Relaxed surfaces of MgGeN2 (I-42d)

Miller indices refer to the conventional cell with roughly a = 4.7 Å, c = 8.6 Å. A slab's termination, or an adsorbate's site, needn't be the most stable one. Unless it was free, the lattice is the bulk crystal's, which may come from another functional.

A (116) slab (16 Ge, 16 Mg and 32 N atoms), relaxed in r2SCAN with the first 32 atoms held:
64
Lattice="6.6199 0 0 0 10.8129 0 0 0 23.8691" pbc="T T F"
Mg 0 4.734 9.78
Ge 3.31 4.734 9.78
Mg 1.655 10.14 9.78
Ge 4.965 10.14 9.78
N 1.526 1.389 10.057
N 0.129 6.795 10.057
N 5.094 1.152 10.159
N 3.181 6.559 10.159
Ge 0 1.694 11.09
Mg 3.31 1.694 11.09
Ge 1.655 7.1 11.09
Mg 4.965 7.1 11.09
N 3.439 3.756 11.367
N 4.836 9.162 11.367
N 6.491 3.519 11.469
N 1.784 8.925 11.469
Mg 1.655 4.061 12.4
Ge 4.965 4.061 12.4
Mg 0 9.467 12.4
Ge 3.31 9.467 12.4
N 0.129 0.716 12.677
N 1.526 6.122 12.677
N 3.181 0.479 12.779
N 5.094 5.886 12.779
Ge 1.655 1.021 13.71
Mg 4.965 1.021 13.71
Ge 0 6.428 13.71
Mg 3.31 6.428 13.71
N 4.836 3.083 13.987
N 3.439 8.489 13.987
N 1.784 2.846 14.089
N 6.491 8.253 14.089
Mg 6.498 0.023 7.203
Ge 3.765 0.103 7.235
Mg 1.777 5.43 7.203
Ge 4.51 5.51 7.235
N 0.144 1.962 7.432
N 1.511 7.369 7.432
N 3.167 1.754 7.532
N 5.108 7.161 7.532
Mg 5.002 2.447 8.304
Mg 3.273 7.853 8.304
Ge 1.627 2.306 8.394
Ge 0.028 7.713 8.394
N 1.781 4.163 8.819
N 4.851 4.442 8.779
N 6.494 9.57 8.819
N 3.424 9.848 8.779
Ge 3.336 3.41 14.978
Mg 6.616 3.477 15.021
Ge 4.938 8.816 14.978
Mg 1.659 8.883 15.021
N 1.465 0.149 15.405
N 0.19 5.555 15.405
N 3.235 5.159 15.464
N 5.04 10.565 15.464
Mg 3.279 0.351 16.294
Mg 4.996 5.758 16.294
N 5.476 2.287 16.442
N 2.799 7.694 16.442
N 4.237 2.177 16.46
N 4.038 7.583 16.46
Ge 6.521 0.233 16.641
Ge 1.754 5.64 16.641
